Relaxed point defects in SnB4O7 (Pmn21)

Each is one defect in a periodic cell, named by the atoms that it adds and removes. Nearby atoms may have rearranged, and its site needn't be the most stable one. Unless it was free, the lattice is the bulk crystal's, which may come from another functional.

One interstitial B atom (B41O70Sn10, charge +3), loosely relaxed in r2SCAN:
121
Lattice="0 -4.4513 8.4727 0 8.9025 4.2363 -10.8726 -4.4513 0" pbc="T T T"
O -6.873 -3.247 1.145
O -2.413 -0.534 1.182
O -9.264 -2.822 1.565
O -1.572 1.619 1.593
B -8.119 -3.656 1.775
B -2.732 0.805 1.818
B -9.531 -1.444 1.928
B -1.341 -1.444 1.927
B -1.315 2.997 1.941
Sn -5.436 -1.153 2.076
O -7.78 -3.876 3.272
O -9.378 -1.188 3.325
O -1.496 -1.192 3.323
O -7.808 0.582 3.308
O -3.06 0.584 3.305
O -1.482 3.268 3.331
O -3.055 5.034 3.294
O -5.437 -3.37 3.537
O -5.436 1.138 3.524
O -7 -1.597 3.687
O -3.873 -1.594 3.693
O -7.023 2.838 3.697
O -3.853 2.838 3.698
B -8.169 -5.219 3.922
B -8.176 -0.769 3.919
B -2.693 -0.769 3.921
B -8.189 3.662 3.926
B -2.689 3.662 3.929
B -6.783 -2.985 4.02
B -4.091 -2.984 4.023
B -4.022 5.955 3.987
B -6.807 1.451 4.071
B -4.064 1.451 4.071
Sn -10.865 -3.711 4.244
Sn -10.869 0.772 4.244
O -8.49 -4.968 5.41
O -6.918 -3.227 5.434
O -3.958 -3.231 5.435
O -8.481 -0.554 5.424
O -2.375 -0.551 5.421
O -8.476 3.892 5.407
O -2.405 3.893 5.41
O -4.002 5.66 5.382
O -6.92 1.208 5.455
O -3.948 1.203 5.453
O -10.852 -5.495 5.695
O -0.003 3.459 5.713
O -0.008 7.88 5.696
O -9.311 -2.812 5.834
O -1.566 -2.819 5.833
O -9.309 1.614 5.828
O -1.561 1.622 5.834
O -1.609 6.078 5.801
B -8.161 -3.628 6.032
B -2.711 -3.63 6.034
B -8.149 0.801 6.037
B -2.715 0.803 6.035
B -2.759 5.247 6.013
B -9.508 -5.882 6.155
B -9.544 -1.423 6.171
B -1.315 -1.439 6.167
B -9.551 3.005 6.166
B -1.326 3.013 6.167
Sn -5.434 -4.908 6.256
Sn -5.434 -0.796 6.284
Sn -5.437 3.639 6.343
O -7.806 -3.837 7.539
O -3.064 -3.84 7.54
O -3.096 5.03 7.51
O -9.381 -5.607 7.558
O -9.369 -1.151 7.573
O -1.493 -1.149 7.569
O -7.803 0.619 7.571
O -3.066 0.617 7.571
O -9.365 3.265 7.557
O -1.505 3.281 7.561
O -5.435 1.066 7.694
O -5.435 -3.368 7.789
O -7.025 -6.036 7.91
O -6.981 -1.559 7.918
O -3.884 -1.562 7.91
O -6.975 2.859 7.997
O -3.893 2.858 7.995
B -8.167 -5.207 8.16
B -2.702 -5.21 8.155
B -6.788 -2.955 8.231
B -4.08 -2.956 8.229
B -8.156 -0.751 8.167
B -2.711 -0.751 8.161
B -6.729 1.468 8.185
B -4.14 1.467 8.186
B -2.707 3.687 8.163
Sn -10.866 -3.74 8.441
Sn -0.014 -3.694 8.477
Sn 0 5.157 8.458
O -2.384 3.93 9.648
O -8.455 -4.987 9.657
O -6.9 -3.162 9.679
O -3.966 -3.158 9.677
O -8.446 -0.551 9.668
O -2.431 -0.554 9.669
O -6.699 1.136 9.713
O -4.175 1.136 9.713
O -10.87 -5.479 9.93
O -0.011 3.391 9.921
O -9.154 1.657 10.007
O -1.721 1.654 10.002
O -9.292 -2.836 10.067
B -8.138 -3.646 10.292
B -8.124 0.754 10.314
B -2.751 0.754 10.315
B -9.565 -1.469 10.412
B -5.437 0.837 10.389
B -1.364 3.015 10.391
Sn -5.438 -1.661 10.554
O -9.397 -1.181 11.8
O -7.819 0.583 11.765
O -5.437 1.11 11.806
O -1.493 3.285 11.791
O -3.85 2.868 12.148
B -6.854 1.503 12.46

One interstitial B atom (B41O70Sn10, charge +2, atomic moments summing to 0.8 μB), loosely relaxed in r2SCAN:
121
Lattice="0 -4.4513 8.4727 0 8.9025 4.2363 -10.8726 -4.4513 0" pbc="T T T"
O -6.892 -3.232 1.159
O -2.352 -0.558 1.176
O -9.292 -2.841 1.566
O -1.55 1.614 1.589
B -8.122 -3.655 1.775
B -2.699 0.778 1.801
B -9.551 -1.454 1.926
B -1.323 -1.456 1.92
B -1.334 2.996 1.942
Sn -5.435 -0.899 2.117
O -7.792 -3.868 3.275
O -9.383 -1.214 3.328
O -1.49 -1.214 3.322
O -7.83 0.573 3.305
O -3.042 0.575 3.302
O -1.514 3.257 3.331
O -3.075 5.038 3.294
O -5.437 -3.396 3.562
O -5.436 1.025 3.575
O -6.994 -1.591 3.694
O -3.877 -1.589 3.699
O -6.987 2.83 3.683
O -3.893 2.833 3.687
B -8.165 -5.216 3.913
B -8.181 -0.778 3.917
B -2.689 -0.777 3.915
B -8.156 3.663 3.915
B -2.723 3.663 3.921
B -6.775 -2.982 4.019
B -4.098 -2.982 4.021
B -4.043 5.984 4.009
B -6.788 1.433 4.057
B -4.085 1.434 4.057
Sn -10.87 -3.701 4.241
Sn -0.002 5.218 4.249
O -8.494 -4.976 5.402
O -6.929 -3.224 5.435
O -3.948 -3.23 5.436
O -8.485 -0.561 5.425
O -2.374 -0.556 5.421
O -6.929 1.211 5.45
O -3.937 1.21 5.449
O -8.461 3.885 5.403
O -2.419 3.884 5.409
O -3.983 5.673 5.396
O -10.858 -5.497 5.683
O -10.861 3.417 5.69
O -0.008 3.454 5.703
O -9.325 -2.819 5.829
O -1.557 -2.824 5.827
O -9.308 1.605 5.832
O -1.556 1.616 5.838
O -1.583 6.058 5.802
B -8.167 -3.634 6.028
B -2.708 -3.638 6.029
B -8.143 0.797 6.037
B -2.719 0.801 6.035
B -2.755 5.248 6.013
B -9.518 -5.889 6.144
B -9.548 -1.427 6.167
B -1.319 -1.44 6.163
B -9.535 3 6.159
B -1.334 3.012 6.16
Sn -5.436 -4.912 6.257
Sn -5.435 -0.781 6.309
Sn -5.436 3.7 6.322
O -9.406 -5.623 7.546
O -3.04 -3.85 7.52
O -7.833 -3.847 7.52
O -3.083 5.037 7.513
O -9.371 -1.158 7.569
O -1.494 -1.157 7.567
O -7.795 0.611 7.573
O -3.071 0.61 7.573
O -9.362 3.264 7.551
O -1.501 3.279 7.554
O -5.433 1.056 7.737
O -5.436 -3.381 7.8
O -7.049 -6.012 7.925
O -6.991 -1.583 7.927
O -3.875 -1.585 7.922
O -6.979 2.866 7.972
O -3.886 2.864 7.968
B -2.669 -5.214 8.148
B -8.202 -5.211 8.152
B -6.803 -2.985 8.248
B -4.067 -2.986 8.247
B -8.155 -0.759 8.165
B -2.714 -0.76 8.161
B -6.729 1.482 8.212
B -4.138 1.482 8.211
B -2.705 3.69 8.152
Sn -10.865 -8.146 8.479
Sn -10.865 0.732 8.453
Sn -0.014 0.729 8.456
O -2.376 3.923 9.638
O -8.522 -5.008 9.651
O -6.966 -3.261 9.651
O -3.904 -3.257 9.65
O -8.43 -0.551 9.665
O -2.446 -0.553 9.668
O -6.728 1.206 9.728
O -4.142 1.209 9.729
O -10.872 -1.045 9.916
O -0.018 -1.022 9.942
O -9.177 1.643 10.013
O -1.692 1.641 10.01
O -9.318 -2.837 10.064
B -8.174 -3.672 10.275
B -8.1 0.772 10.309
B -2.773 0.773 10.311
B -9.55 -1.461 10.406
B -5.435 0.809 10.439
B -1.35 3.013 10.38
Sn -5.437 -1.511 10.487
O -9.369 -1.186 11.794
O -7.798 0.587 11.764
O -1.468 3.272 11.779
O -5.437 1.218 11.865
O -3.826 2.891 12.159
B -6.831 1.531 12.482

One interstitial Sn atom (B40O70Sn11, charge +4), loosely relaxed in r2SCAN:
121
Lattice="0 -4.4513 8.4727 0 8.9025 4.2363 -10.8726 -4.4513 0" pbc="T T T"
O -6.914 -3.204 1.197
O -2.401 -0.546 1.193
O -9.297 -2.837 1.557
O -1.588 1.616 1.591
B -8.155 -3.652 1.789
B -2.7 0.771 1.834
B -9.554 -1.464 1.932
B -1.316 -1.455 1.926
B -1.314 2.994 1.937
Sn -5.436 -1.335 2.071
O -7.83 -3.851 3.29
O -9.377 -1.225 3.328
O -1.493 -1.221 3.325
O -7.824 0.561 3.319
O -3.051 0.56 3.32
O -1.504 3.26 3.326
O -3.092 5.021 3.274
O -5.436 -3.377 3.509
O -5.437 1.006 3.621
O -6.995 -1.612 3.727
O -3.877 -1.613 3.724
O -6.992 2.79 3.68
O -3.881 2.79 3.679
B -8.197 -5.202 3.893
B -8.187 -0.803 3.93
B -2.687 -0.802 3.927
B -8.165 3.668 3.916
B -2.705 3.666 3.915
B -6.796 -3.007 4.03
B -4.077 -3.006 4.03
B -4.041 5.981 4.027
B -6.844 1.407 4.118
B -4.031 1.408 4.119
Sn -10.864 0.774 4.24
Sn 0.001 0.791 4.224
O -8.491 -5.025 5.405
O -6.906 -3.28 5.436
O -3.969 -3.28 5.436
O -8.492 -0.574 5.425
O -2.393 -0.574 5.425
O -8.453 3.888 5.401
O -2.418 3.889 5.401
O -3.952 5.704 5.432
O -6.928 1.184 5.487
O -3.948 1.19 5.489
O -0.018 -0.995 5.698
O -0.002 3.425 5.69
O 0 7.882 5.687
O -9.305 -2.844 5.801
O -1.572 -2.837 5.796
O -9.314 1.612 5.801
O -1.56 1.609 5.803
O -1.565 6.065 5.793
B -8.167 -3.669 6.017
B -2.707 -3.667 6.017
B -8.18 0.779 6.038
B -2.697 0.781 6.038
B -2.715 5.251 6.023
B -9.553 3 6.149
B -9.585 -5.873 6.171
B -9.551 -1.455 6.159
B -1.335 -1.445 6.156
B -1.32 2.996 6.151
Sn -5.436 -4.973 6.267
Sn -5.437 -0.838 6.267
Sn -5.437 3.688 6.258
O -7.819 -3.832 7.534
O -3.052 -3.831 7.533
O -7.843 0.611 7.537
O -3.032 0.611 7.538
O -9.383 3.254 7.545
O -1.489 3.257 7.547
O -3.041 5.052 7.526
O -9.401 -5.587 7.566
O -9.371 -1.208 7.561
O -1.505 -1.204 7.562
O -5.435 -3.363 7.763
O -6.996 2.899 7.847
O -7.037 -6.017 7.926
O -3.876 2.899 7.851
O -6.976 -1.552 7.951
O -3.897 -1.552 7.957
O -5.437 1.01 7.99
B -2.678 3.7 8.131
B -8.187 -5.207 8.164
B -2.681 -5.207 8.161
B -6.803 -2.964 8.19
B -4.068 -2.964 8.19
B -8.192 -0.762 8.157
B -2.682 -0.762 8.162
B -6.869 1.546 8.172
B -4.003 1.545 8.174
Sn -0.038 5.237 8.448
Sn -10.834 -3.702 8.451
Sn -0.01 -3.688 8.463
O -7.077 1.381 9.648
O -3.795 1.375 9.649
O -2.379 3.88 9.642
O -8.473 -4.994 9.666
O -6.904 -3.21 9.663
O -3.967 -3.214 9.663
O -8.476 -0.536 9.658
O -2.384 -0.537 9.659
O -10.851 -1 9.931
O 0 -1.034 9.938
O -9.284 -2.828 10.059
O -9.4 1.611 10.114
O -1.473 1.611 10.117
Sn -5.438 0.394 10.159
B -8.173 -3.677 10.306
B -8.27 0.808 10.297
B -2.599 0.805 10.299
B -9.547 -1.445 10.402
B -1.286 3.025 10.409
Sn -5.434 -2.124 10.589
O -7.778 0.572 11.746
O -9.367 -1.184 11.796
O -1.468 3.314 11.801
O -5.435 1.138 12.029
O -3.832 2.886 12.157
B -6.827 1.529 12.502

One interstitial Sn atom (B40O70Sn11, charge +2), relaxed in r2SCAN:
121
Lattice="0 -4.4513 8.4727 0 8.9025 4.2363 -10.8726 -4.4513 0" pbc="T T T"
O -6.926 -3.173 1.228
O -2.358 -0.451 1.2
O -9.318 -2.795 1.624
O -1.547 1.66 1.622
B -8.123 -3.591 1.832
B -2.738 0.859 1.834
B -9.492 -1.428 1.906
B -1.43 -1.358 1.948
B -1.374 3.026 1.906
Sn -5.438 -0.797 2.163
Sn -10.868 0.679 3.233
O -7.805 -3.859 3.333
O -9.394 -1.112 3.312
O -7.779 0.582 3.33
O -3.041 0.598 3.337
O -1.468 3.346 3.312
O -3.09 5.04 3.333
O -1.492 -1.164 3.354
O -5.409 1.075 3.53
O -5.428 -3.399 3.578
O -3.873 -1.595 3.691
O -3.838 2.859 3.749
O -7.015 -1.599 3.755
O -6.984 2.849 3.802
B -2.717 -0.773 3.947
B -8.147 -5.229 3.951
B -8.16 -0.753 3.968
B -8.142 3.684 3.958
B -2.702 3.709 3.968
B -6.747 -3 4.07
B -4.112 -2.987 4.061
B -6.711 1.441 4.069
B -4.098 1.46 4.059
B -4.162 5.894 4.079
Sn -10.867 -3.636 4.226
O -8.523 -0.552 5.436
O -2.345 3.901 5.438
O -8.506 4 5.433
O -8.443 -5.068 5.463
O -6.855 -3.295 5.469
O -3.94 -3.227 5.457
O -2.434 -0.62 5.459
O -6.777 1.077 5.456
O -4.011 1.166 5.457
O -4.092 5.533 5.467
O -0.003 -1.026 5.715
O -0.001 3.039 5.687
O -10.87 3.344 5.718
O -9.205 -2.927 5.82
O -1.664 1.52 5.826
O -8.987 1.788 5.764
O -1.879 6.237 5.765
O -1.575 -2.843 5.944
Sn -10.866 0.768 6.041
B -8.049 -3.712 6.067
B -2.777 -3.671 6.086
B -2.825 0.739 6.065
B -8.003 0.799 6.069
B -2.866 5.25 6.071
B -9.521 -5.873 6.192
B -9.5 -1.595 6.198
B -1.357 -1.424 6.193
B -1.372 2.855 6.199
B -9.436 3.095 6.185
Sn -5.426 -5.238 6.4
Sn -5.428 -0.794 6.357
Sn -5.464 3.671 6.371
O -9.404 -5.566 7.595
O -7.785 -3.867 7.571
O -3.097 -3.893 7.559
O -9.362 -1.256 7.568
O -1.473 -1.115 7.595
O -7.818 0.572 7.556
O -3.096 0.578 7.567
O -1.518 3.194 7.569
O -9.375 3.296 7.589
O -3.057 5.023 7.557
O -5.449 1.027 7.849
O -7.026 -6.047 7.919
O -5.434 -3.408 7.857
O -3.85 -1.605 7.943
O -3.901 2.864 7.948
O -6.983 -1.583 7.957
O -7.001 2.847 7.955
B -8.142 -5.199 8.183
B -2.738 -5.221 8.197
B -8.162 -0.793 8.155
B -2.738 -0.755 8.188
Sn -0.003 0.624 8.164
B -2.719 3.654 8.154
B -6.747 -2.967 8.307
B -4.117 -2.976 8.314
B -6.763 1.459 8.311
B -4.138 1.473 8.302
Sn -0.001 -3.835 8.501
Sn -0.002 5.288 8.886
O -8.448 -5.005 9.675
O -6.933 -3.178 9.711
O -3.941 -3.18 9.717
O -8.514 -0.567 9.672
O -2.42 -0.553 9.678
O -6.939 1.216 9.704
O -3.947 1.263 9.707
O -2.37 3.883 9.671
O -10.869 -5.357 9.968
O -0.003 3.416 10.007
O -9.325 -2.868 10.14
O -1.553 1.586 10.137
O -9.304 1.612 10.176
B -8.092 -3.649 10.312
B -8.105 0.779 10.322
B -2.784 0.803 10.311
B -9.514 -1.439 10.429
B -1.365 3.012 10.429
Sn -5.434 -0.823 10.656
O -9.362 -1.183 11.831
O -7.796 0.563 11.797
O -1.518 3.272 11.829
O -5.463 1.061 12.032
O -3.893 2.848 12.297
B -6.77 1.477 12.528

One interstitial Sn atom (B40O70Sn11, charge +3, atomic moments summing to 0.9 μB), relaxed in r2SCAN:
121
Lattice="0 -4.4513 8.4727 0 8.9025 4.2363 -10.8726 -4.4513 0" pbc="T T T"
O -6.957 -3.168 1.234
O -2.343 -0.567 1.185
O -9.34 -2.849 1.576
O -1.571 1.617 1.6
B -8.179 -3.647 1.807
B -2.675 0.748 1.818
B -9.577 -1.462 1.931
B -1.292 -1.457 1.926
B -1.329 3.001 1.938
Sn -5.435 -1.314 2.108
O -7.85 -3.846 3.305
O -9.386 -1.227 3.329
O -1.485 -1.221 3.326
O -7.828 0.555 3.31
O -3.05 0.555 3.31
O -1.506 3.279 3.326
O -3.1 5.039 3.281
O -5.436 -3.381 3.516
O -5.437 1.01 3.618
O -7 -1.615 3.733
O -3.872 -1.617 3.729
O -7.009 2.799 3.695
O -3.866 2.801 3.697
B -8.201 -5.204 3.893
B -8.19 -0.799 3.925
B -2.685 -0.797 3.921
B -8.154 3.672 3.914
B -2.717 3.67 3.917
B -6.798 -3.009 4.037
B -4.076 -3.009 4.036
B -6.832 1.423 4.104
B -4.043 1.426 4.105
B -4.037 6.01 4.072
Sn -10.862 0.766 4.233
Sn -0.01 0.794 4.221
O -8.504 -5.034 5.401
O -6.912 -3.294 5.437
O -3.964 -3.295 5.436
O -8.495 -0.575 5.421
O -2.394 -0.572 5.421
O -8.457 3.897 5.41
O -2.407 3.897 5.411
O -6.925 1.18 5.477
O -3.949 1.191 5.48
O -3.908 5.736 5.468
O -0.026 -0.996 5.688
O -10.853 3.431 5.687
O -0.002 3.422 5.685
O -9.309 -2.845 5.79
O -1.571 -2.837 5.784
O -9.303 1.612 5.799
O -1.565 1.61 5.801
O -1.523 6.052 5.814
B -8.177 -3.68 6.012
B -2.698 -3.678 6.012
B -8.17 0.777 6.035
B -2.705 0.781 6.036
B -2.688 5.256 6.041
B -9.538 3 6.146
B -1.323 2.998 6.147
B -9.599 -5.884 6.162
B -9.549 -1.455 6.153
B -1.342 -1.444 6.15
Sn -5.436 -4.974 6.263
Sn -5.436 -0.775 6.313
Sn -5.437 3.668 6.256
O -7.848 -3.847 7.512
O -3.023 -3.846 7.51
O -7.828 0.599 7.53
O -3.045 0.601 7.531
O -9.386 3.245 7.547
O -1.48 3.251 7.546
O -3.021 5.056 7.54
O -9.425 -5.608 7.557
O -9.371 -1.208 7.556
O -1.506 -1.204 7.557
O -5.436 -3.389 7.767
O -7.001 2.908 7.827
O -3.868 2.908 7.827
O -7.057 -5.999 7.941
O -5.436 1.055 7.936
O -6.992 -1.582 7.951
O -3.882 -1.582 7.956
B -2.671 3.698 8.128
B -8.219 -5.216 8.157
B -2.649 -5.216 8.154
B -6.826 -2.997 8.186
B -4.046 -2.998 8.186
B -8.186 -0.77 8.155
B -2.69 -0.77 8.161
B -6.856 1.552 8.178
B -4.015 1.552 8.18
Sn -0.029 5.242 8.443
Sn -10.869 -8.14 8.461
Sn -10.85 -3.69 8.46
O -6.968 -3.309 9.62
O -3.905 -3.313 9.619
O -7.11 1.433 9.632
O -3.763 1.429 9.634
O -2.366 3.87 9.636
O -8.533 -5.014 9.659
O -8.468 -0.533 9.654
O -2.397 -0.534 9.657
O -10.844 -0.996 9.918
O -0.019 -1.022 9.94
O -9.304 -2.827 10.066
O -9.423 1.598 10.119
O -1.45 1.598 10.12
B -8.199 -3.7 10.292
Sn -5.436 0.447 10.261
B -8.261 0.823 10.285
B -2.61 0.82 10.288
B -9.54 -1.436 10.4
B -1.272 3.017 10.397
Sn -5.434 -2.161 10.481
O -9.368 -1.162 11.792
O -7.768 0.59 11.753
O -1.445 3.294 11.79
O -5.434 1.207 12.152
O -3.812 2.903 12.173
B -6.83 1.558 12.547

One interstitial Sn atom (B40O70Sn11, charge +1, atomic moments summing to 0.8 μB), loosely relaxed in r2SCAN:
121
Lattice="0 -4.4513 8.4727 0 8.9025 4.2363 -10.8726 -4.4513 0" pbc="T T T"
O -6.917 -3.191 1.228
O -2.356 -0.461 1.194
O -9.306 -2.807 1.629
O -1.561 1.646 1.628
B -8.119 -3.603 1.829
B -2.743 0.845 1.832
B -9.517 -1.433 1.902
B -1.35 3.02 1.903
B -1.426 -1.366 1.956
Sn -5.439 -0.768 2.144
O -7.803 -3.86 3.332
O -9.417 -1.109 3.312
O -7.791 0.59 3.322
O -3.048 0.593 3.334
Sn -10.871 0.737 3.323
O -1.449 3.345 3.313
O -3.078 5.046 3.326
O -1.495 -1.165 3.358
O -5.41 1.072 3.529
O -5.435 -3.391 3.571
O -7.032 -1.595 3.745
O -3.873 -1.594 3.7
O -3.827 2.859 3.739
O -6.977 2.848 3.814
B -8.152 -5.224 3.954
B -8.18 -0.75 3.958
B -2.717 -0.773 3.952
B -8.144 3.672 3.951
B -2.685 3.706 3.958
B -6.753 -2.991 4.064
B -4.12 -2.983 4.061
B -6.715 1.439 4.066
B -4.099 1.462 4.055
B -4.156 5.89 4.075
Sn -10.871 -3.624 4.29
O -8.531 -0.551 5.439
O -6.78 1.066 5.45
O -2.343 3.9 5.44
O -8.511 3.993 5.429
O -8.435 -5.052 5.461
O -6.848 -3.283 5.465
O -3.959 -3.226 5.459
O -2.439 -0.603 5.459
O -4.019 1.172 5.455
O -4.09 5.526 5.459
O -0.001 -1.02 5.722
O -0.002 3.015 5.729
O -10.871 3.342 5.722
O -9.193 -2.921 5.824
O -1.679 1.528 5.829
O -8.982 1.788 5.773
O -1.885 6.234 5.777
O -1.608 -2.803 5.96
Sn -10.867 0.751 6.034
B -8.041 -3.709 6.068
B -2.775 -3.645 6.083
B -2.833 0.742 6.067
B -8.007 0.793 6.068
B -2.864 5.245 6.073
B -9.52 -5.856 6.21
B -9.497 -1.599 6.219
B -1.354 -1.404 6.211
B -1.379 2.853 6.22
B -9.442 3.089 6.191
Sn -5.423 -5.23 6.39
Sn -5.429 -0.801 6.362
Sn -5.457 3.674 6.384
O -9.398 -5.547 7.602
O -7.76 -3.87 7.568
O -3.089 -3.896 7.561
O -9.345 -1.264 7.581
O -1.472 -1.092 7.602
O -7.813 0.567 7.555
O -3.116 0.578 7.567
O -1.536 3.193 7.581
O -9.376 3.296 7.593
O -3.076 5.018 7.555
O -5.414 -3.406 7.825
O -5.464 1.033 7.815
O -7.02 -6.054 7.926
O -3.844 -1.608 7.946
O -6.97 -1.588 8
O -7.006 2.848 7.953
O -3.913 2.858 7.995
B -8.144 -5.202 8.187
B -2.731 -5.231 8.188
B -8.155 -0.791 8.176
B -2.727 -0.753 8.191
B -2.728 3.66 8.176
B -6.721 -2.984 8.308
B -4.102 -2.983 8.305
Sn -0.003 0.715 8.337
B -6.768 1.459 8.302
B -4.162 1.456 8.303
Sn 0 -3.79 8.525
Sn -0.003 5.278 8.883
O -8.449 -5.011 9.676
O -6.846 -3.266 9.707
O -3.949 -3.199 9.711
O -2.417 -0.557 9.68
O -8.518 -0.522 9.666
O -6.919 1.217 9.7
O -4.035 1.176 9.706
O -2.365 3.93 9.666
O -10.869 -5.469 9.895
O -9.185 -2.808 10.008
O -1.695 1.647 10.003
O -0.003 3.336 9.989
O -9.269 1.649 10.192
B -8.061 -3.647 10.287
B -8.104 0.804 10.321
B -2.815 0.805 10.286
B -9.5 -1.454 10.406
B -1.379 2.998 10.404
Sn -5.433 -0.79 10.627
O -9.349 -1.21 11.814
O -7.789 0.558 11.797
O -1.529 3.24 11.812
O -5.459 1.051 12.031
O -3.899 2.847 12.293
B -6.769 1.468 12.528

O in place of one B atom (B39O71Sn10, charge +1), loosely relaxed in r2SCAN:
120
Lattice="0 -4.4513 8.4727 0 8.9025 4.2363 -10.8726 -4.4513 0" pbc="T T T"
O -6.899 -3.273 1.182
O -2.377 -0.565 1.172
O -9.285 -2.829 1.566
O -1.557 1.619 1.583
B -9.536 -1.433 1.716
B -8.114 -3.677 1.769
B -2.72 0.792 1.799
B -1.318 -1.45 1.891
B -1.317 3.024 1.89
Sn -5.472 -0.478 2.005
O -7.747 -3.979 3.236
O -9.471 -1.121 3.201
O -7.835 0.768 3.222
O -1.48 -1.204 3.303
O -3.054 0.575 3.286
O -1.431 3.307 3.301
O -3.039 5.037 3.286
O -7.146 -1.724 3.443
O -5.414 -3.424 3.552
O -5.441 1.074 3.564
O -3.863 -1.599 3.682
O -3.826 2.856 3.695
O -6.948 2.927 3.787
B -8.154 -5.264 3.899
O -8.563 -1.865 3.863
B -2.713 -0.798 3.897
B -8.153 3.686 3.924
B -2.661 3.694 3.905
B -6.745 -3.084 3.971
B -4.081 -2.976 4.019
B -6.845 1.464 4.01
B -4.098 1.471 4.031
B -4.082 5.915 4.031
Sn -0.012 0.647 4.312
Sn -10.529 0.559 4.437
O -8.492 -5.01 5.385
O -6.965 -3.196 5.372
O -3.934 -3.245 5.42
O -2.374 -0.58 5.401
O -6.971 1.147 5.439
O -3.959 1.188 5.431
O -8.511 3.903 5.41
O -2.367 3.877 5.409
O -3.908 5.667 5.428
O -8.663 -0.503 5.635
O -10.871 -5.491 5.694
O -0.005 7.937 5.682
O -1.549 -2.862 5.802
O -1.577 1.588 5.78
O -9.334 1.664 5.849
O -0.026 3.393 5.761
O -1.5 6.049 5.776
O -9.361 -2.87 5.942
B -2.734 -3.669 6.019
B -8.148 -3.648 6.017
B -2.744 0.765 6.027
B -2.694 5.239 6.013
B -9.519 -5.91 6.149
B -8.179 0.75 6.097
B -9.562 3.063 6.147
B -1.345 -1.47 6.16
B -1.375 2.973 6.16
B -9.536 -1.445 6.29
Sn -5.521 -0.654 6.279
Sn -5.425 3.721 6.327
Sn -5.419 -5.215 6.369
O -9.34 -5.661 7.531
O -7.772 -3.88 7.494
O -3.046 -3.862 7.524
O -1.511 -1.229 7.546
O -3.049 0.581 7.519
O -3.025 5.025 7.517
O -7.847 0.587 7.599
O -1.526 3.19 7.564
O -9.4 3.267 7.555
O -9.424 -1.251 7.708
O -5.42 -3.416 7.781
O -5.441 1.005 7.811
O -6.954 -6.039 7.943
O -7.003 -1.584 7.912
O -3.889 -1.583 7.937
O -6.994 2.817 7.929
O -3.906 2.86 7.927
B -8.14 -5.218 8.128
B -2.702 -5.221 8.147
B -2.71 -0.783 8.139
B -2.72 3.661 8.148
B -6.752 -2.977 8.22
B -4.1 -2.968 8.241
B -8.176 -0.786 8.208
B -6.768 1.443 8.296
B -4.104 1.457 8.263
Sn -0.03 -3.736 8.441
Sn -10.862 -3.58 8.468
Sn 0 5.206 8.518
O -8.486 -4.999 9.603
O -6.9 -3.231 9.625
O -2.37 -0.557 9.641
O -3.948 -3.255 9.663
O -8.452 -0.573 9.701
O -6.908 1.222 9.704
O -3.92 1.228 9.664
O -2.387 3.871 9.651
O -10.866 -5.458 9.851
O -9.328 -2.817 10.013
O -10.868 -0.986 9.952
O -9.304 1.601 10.03
O -1.525 1.611 10.077
B -8.116 -3.574 10.315
B -8.123 0.794 10.289
B -2.712 0.798 10.265
B -9.536 -1.441 10.404
B -1.324 3.007 10.403
Sn -5.427 -0.731 10.617
O -9.366 -1.221 11.809
O -7.827 0.602 11.776
O -1.481 3.269 11.802
O -5.414 1.036 12.037
O -3.872 2.866 12.16
B -6.742 1.464 12.503
